Relaxed surfaces of Ni3WMo2Pd3 (Pmmn)

Miller indices refer to the conventional cell with roughly a = 2.7 Å, b = 3.8 Å, c = 23.9 Å. A slab's termination, or an adsorbate's site, needn't be the most stable one. Unless it was free, the lattice is the bulk crystal's, which may come from another functional.

A (001) slab (4 Mo, 6 Ni, 6 Pd and 2 W atoms), relaxed in r2SCAN with the first 10 atoms held:
18
Lattice="2.686 0 0 0 3.7886 0 0 0 37.1396" pbc="T T F"
Mo 2.014 2.841 12.978
Pd 0.671 0.947 14.358
Pd 2.014 2.841 15.831
Mo 0.671 0.947 17.229
Ni 2.014 2.841 18.471
Ni 0.671 0.947 19.671
W 2.014 2.841 20.936
Ni 0.671 0.947 22.191
Ni 2.014 2.841 23.41
W 0.671 0.947 24.665
Pd 2.014 2.841 7.389
Mo 0.671 0.947 8.769
Pd 2.014 2.841 10.166
Pd 0.671 0.947 11.588
Ni 2.014 2.841 25.932
Ni 0.671 0.947 27.117
Mo 2.014 2.841 28.353
Pd 0.671 0.947 29.73

A (001) slab (4 Mo, 6 Ni, 6 Pd and 2 W atoms), relaxed in r2SCAN:
18
Lattice="2.686 0 0 0 3.7886 0 0 0 37.1674" pbc="T T F"
Pd 0.671 0.947 7.398
Mo 2.014 2.841 8.781
Pd 0.671 0.947 10.172
Pd 2.014 2.841 11.623
Mo 0.671 0.947 13.015
Ni 2.014 2.841 14.257
Ni 0.671 0.947 15.454
W 2.014 2.841 16.72
Ni 0.671 0.947 17.973
Ni 2.014 2.841 19.194
W 0.671 0.947 20.447
Ni 2.014 2.841 21.714
Ni 0.671 0.947 22.91
Mo 2.014 2.841 24.153
Pd 0.671 0.947 25.544
Pd 2.014 2.841 26.995
Mo 0.671 0.947 28.386
Pd 2.014 2.841 29.77

A (110) slab (20 Mo, 30 Ni, 30 Pd and 10 W atoms), relaxed in r2SCAN:
90
Lattice="4.6442 0 0 0 23.8734 0 0 0 23.5047" pbc="T T F"
Pd 0.396 11.24 7.145
Pd 2.718 12.633 7.145
Pd 2.736 6.954 7.238
Pd 0.402 8.417 7.165
Pd 2.724 15.456 7.165
Pd 0.414 16.919 7.238
Mo 2.67 9.832 7.406
Mo 0.348 14.041 7.406
Mo 0.383 5.571 7.513
Mo 2.705 18.302 7.513
Ni 0.374 0.604 7.613
W 2.748 1.861 7.611
Ni 0.356 3.143 7.595
Ni 2.67 4.306 7.569
Ni 0.348 19.567 7.569
Ni 2.678 20.731 7.595
W 0.426 22.012 7.611
Ni 2.696 23.269 7.613
Mo 1.258 9.852 9.317
Mo 3.58 14.022 9.317
Mo 3.522 5.657 9.503
Pd 1.214 7.055 9.515
Pd 3.553 8.466 9.521
Pd 3.566 11.244 9.5
Pd 1.244 12.629 9.5
Pd 1.23 15.407 9.521
Pd 3.536 16.818 9.515
Mo 1.2 18.216 9.503
W 1.178 1.898 9.617
Ni 1.166 4.411 9.648
Ni 3.488 19.462 9.648
W 3.5 21.976 9.617
Ni 3.482 0.63 9.668
Ni 3.486 3.162 9.66
Ni 1.163 20.712 9.66
Ni 1.16 23.243 9.668
Ni 1.922 0.615 11.752
W 4.244 1.898 11.752
Ni 1.922 3.188 11.752
Ni 4.244 4.4 11.752
Mo 1.922 5.657 11.752
Pd 4.244 7.042 11.752
Pd 1.922 8.509 11.752
Mo 4.244 9.864 11.752
Pd 1.922 11.22 11.752
Pd 4.244 12.653 11.752
Mo 1.922 14.01 11.752
Pd 4.244 15.365 11.752
Pd 1.922 16.832 11.752
Mo 4.244 18.216 11.752
Ni 1.922 19.474 11.752
Ni 4.244 20.685 11.752
W 1.922 21.975 11.752
Ni 4.244 23.258 11.752
Ni 0.361 0.63 13.836
Ni 0.358 3.162 13.845
Ni 2.68 20.712 13.845
Ni 2.683 23.243 13.836
W 2.665 1.898 13.888
Ni 2.678 4.411 13.857
Ni 0.356 19.462 13.857
W 0.343 21.976 13.888
Mo 0.321 5.657 14.002
Pd 2.629 7.055 13.989
Pd 0.291 8.466 13.984
Pd 0.277 11.244 14.005
Pd 2.599 12.629 14.005
Pd 2.613 15.407 13.984
Pd 0.307 16.818 13.989
Mo 2.643 18.216 14.002
Mo 2.586 9.852 14.188
Mo 0.264 14.022 14.188
Ni 3.469 0.604 15.892
W 1.095 1.861 15.893
Ni 3.487 3.143 15.91
Ni 1.173 4.306 15.936
Ni 3.495 19.567 15.936
Ni 1.165 20.731 15.91
W 3.417 22.012 15.893
Ni 1.147 23.269 15.892
Mo 3.46 5.571 15.992
Mo 1.138 18.302 15.992
Mo 1.173 9.832 16.099
Mo 3.495 14.041 16.099
Pd 1.107 6.954 16.267
Pd 3.441 8.417 16.34
Pd 1.119 15.456 16.34
Pd 3.429 16.919 16.267
Pd 3.447 11.24 16.36
Pd 1.125 12.633 16.36

A (111) slab (20 Mo, 30 Ni, 30 Pd and 10 W atoms), relaxed in r2SCAN:
90
Lattice="4.6442 0 0 1.5534 23.9737 0 0 0 25.5179" pbc="T T F"
Pd 1.196 12.482 7.171
Pd 1.173 15.191 7.437
Mo 3.47 13.862 7.553
Pd 3.5 16.589 7.662
Mo 5.79 17.935 8.049
Ni 3.43 19.179 8.222
Ni 5.764 20.342 8.338
W 3.512 21.609 8.467
Ni 5.782 22.859 8.584
Ni 1.908 0.088 8.69
W 4.282 1.338 8.799
Ni 1.889 2.616 8.897
Pd 4.277 6.452 8.893
Ni 4.206 3.778 8.971
Mo 1.921 5.044 9.032
Pd 1.945 7.908 8.978
Pd 1.922 10.691 9.142
Mo 4.212 9.283 9.325
Pd 4.235 12.064 9.377
Mo 1.931 13.458 9.496
Pd 4.279 14.851 9.765
Pd 1.956 16.266 9.919
Mo 4.266 17.661 10.038
Ni 1.921 18.879 10.279
Ni 4.249 20.122 10.397
W 1.943 21.385 10.465
Ni 4.247 22.639 10.628
Ni 1.925 23.896 10.739
W 2.712 1.188 10.8
Ni 0.375 2.444 10.954
Ni 2.701 3.69 11.05
Mo 0.412 4.945 11.016
Pd 2.747 6.337 11.167
Pd 5.081 7.759 11.317
Mo 2.779 9.152 11.262
Pd 5.082 10.509 11.558
Pd 2.737 11.896 11.687
Mo 5.069 13.267 11.808
Pd 2.713 14.594 12
Pd 5.023 16.057 12.13
Mo 2.701 17.439 12.26
Ni 5.015 18.69 12.373
Ni 2.693 19.898 12.478
W 5.014 21.182 12.593
Ni 2.691 22.46 12.705
Ni 5.012 23.685 12.813
W 1.135 0.989 12.925
Ni 3.456 2.273 13.04
Ni 1.134 3.481 13.145
Mo 3.449 4.733 13.258
Pd 1.126 6.114 13.388
Pd 3.436 7.577 13.518
Mo 1.08 8.904 13.71
Pd 3.412 10.276 13.831
Pd 1.067 11.662 13.96
Pd 1.068 14.412 14.201
Mo 3.371 13.019 14.256
Pd 3.403 15.835 14.351
Mo 5.737 17.227 14.502
Ni 3.448 18.482 14.468
Ni 5.774 19.727 14.563
W 3.437 20.983 14.718
Ni 5.778 22.249 14.779
Ni 3.455 23.506 14.89
W 4.206 0.787 15.053
Ni 1.9 2.049 15.121
Ni 4.229 3.292 15.239
Mo 1.883 4.51 15.48
Pd 4.193 5.906 15.599
Pd 1.87 7.32 15.752
Mo 4.218 8.714 16.022
Pd 1.914 10.107 16.14
Mo 1.937 12.888 16.193
Pd 4.228 11.48 16.376
Pd 4.204 14.263 16.54
Mo 4.229 17.127 16.486
Ni 1.943 18.393 16.547
Pd 1.872 15.719 16.625
Ni 4.26 19.556 16.621
W 1.868 20.833 16.719
Ni 4.241 22.084 16.828
Ni 1.92 23.286 16.933
W 2.638 0.562 17.05
Ni 0.385 1.829 17.18
Ni 2.719 2.992 17.296
Mo 0.36 4.236 17.469
Pd 2.649 5.582 17.856
Mo 2.679 8.31 17.965
Pd 4.976 6.98 18.081
Pd 4.953 9.689 18.346

A (112) slab (20 Mo, 30 Ni, 30 Pd and 10 W atoms), relaxed in r2SCAN:
90
Lattice="4.6442 0 0 -1.5373 24.2723 0 0 0 25.8772" pbc="T T F"
Pd 0.438 16.665 7.233
Mo 2.727 17.938 7.788
Pd 3.511 7.821 7.855
Ni 0.344 19.109 8.032
Mo 1.137 9.182 8.331
Pd 3.49 10.531 8.3
Ni 2.677 20.24 8.285
W 0.421 21.481 8.539
Pd 1.164 11.856 8.569
Ni 2.693 22.701 8.777
Mo 3.422 13.198 9.029
Pd 1.136 14.596 8.978
Ni 0.376 23.89 8.984
W 4.285 0.847 9.218
Pd 3.453 15.953 9.349
Ni 1.896 2.098 9.444
Ni 4.202 3.245 9.643
Pd 4.256 5.881 9.708
Mo 1.127 17.329 9.696
Mo 1.909 4.49 9.816
Pd 1.935 7.293 10.042
Ni 3.45 18.561 10.056
Mo -0.347 8.685 10.207
Ni 1.151 19.783 10.304
W -1.149 21.044 10.503
Pd 1.987 10.065 10.61
Ni 1.158 22.272 10.784
Pd -0.33 11.448 10.873
Mo 2.004 12.851 10.957
Ni -1.158 23.516 11.01
W 2.717 0.496 11.196
Pd -0.337 14.165 11.351
Ni 0.38 1.732 11.473
Pd 1.955 15.559 11.592
Ni 2.696 2.957 11.706
Mo 0.402 4.215 11.806
Mo -0.368 16.942 11.857
Pd 2.728 5.572 12.065
Ni 1.921 18.153 12.122
Pd 0.38 6.971 12.295
Ni -0.403 19.36 12.343
Mo 2.703 8.319 12.549
W 1.918 20.621 12.587
Pd 0.37 9.641 12.814
Ni -0.403 21.889 12.827
Ni 1.924 23.095 13.05
Pd 2.689 11.071 13.063
W 1.14 0.091 13.29
Mo 0.356 12.393 13.328
Ni 3.462 1.351 13.534
Pd 2.678 13.741 13.582
Ni 1.137 2.559 13.755
Pd 0.33 15.14 13.812
Mo 3.427 3.77 14.02
Mo 2.657 16.497 14.071
Ni 0.362 17.755 14.171
Pd 1.103 5.152 14.285
Ni 2.679 18.98 14.404
Pd 3.396 6.546 14.526
W 0.342 20.216 14.682
Mo 1.054 7.861 14.92
Ni 2.679 21.468 14.867
Pd 3.388 9.264 15.004
Ni 0.363 22.712 15.093
Pd 1.071 10.646 15.267
W 2.67 23.94 15.374
Ni 1.907 0.929 15.573
Mo 3.405 12.027 15.67
Ni 4.252 2.15 15.821
Pd 1.123 13.418 15.836
Mo 1.15 16.222 16.062
Mo 1.931 3.383 16.181
Pd 3.446 14.831 16.169
Ni 3.501 17.467 16.234
Ni 1.163 18.613 16.433
Pd 4.249 4.759 16.528
W -1.227 19.865 16.66
Mo -0.364 7.514 16.849
Pd 1.923 6.116 16.899
Ni 1.146 21.094 16.893
Ni -1.172 22.283 17.101
Pd 1.894 8.856 17.308
W 1.1 23.503 17.338
Mo 1.922 11.53 17.546
Ni 0.381 0.472 17.592
Pd -0.432 10.181 17.577
Ni 2.714 1.603 17.845
Pd -0.452 12.891 18.023
Mo 0.332 2.774 18.089
Pd 2.62 4.046 18.644
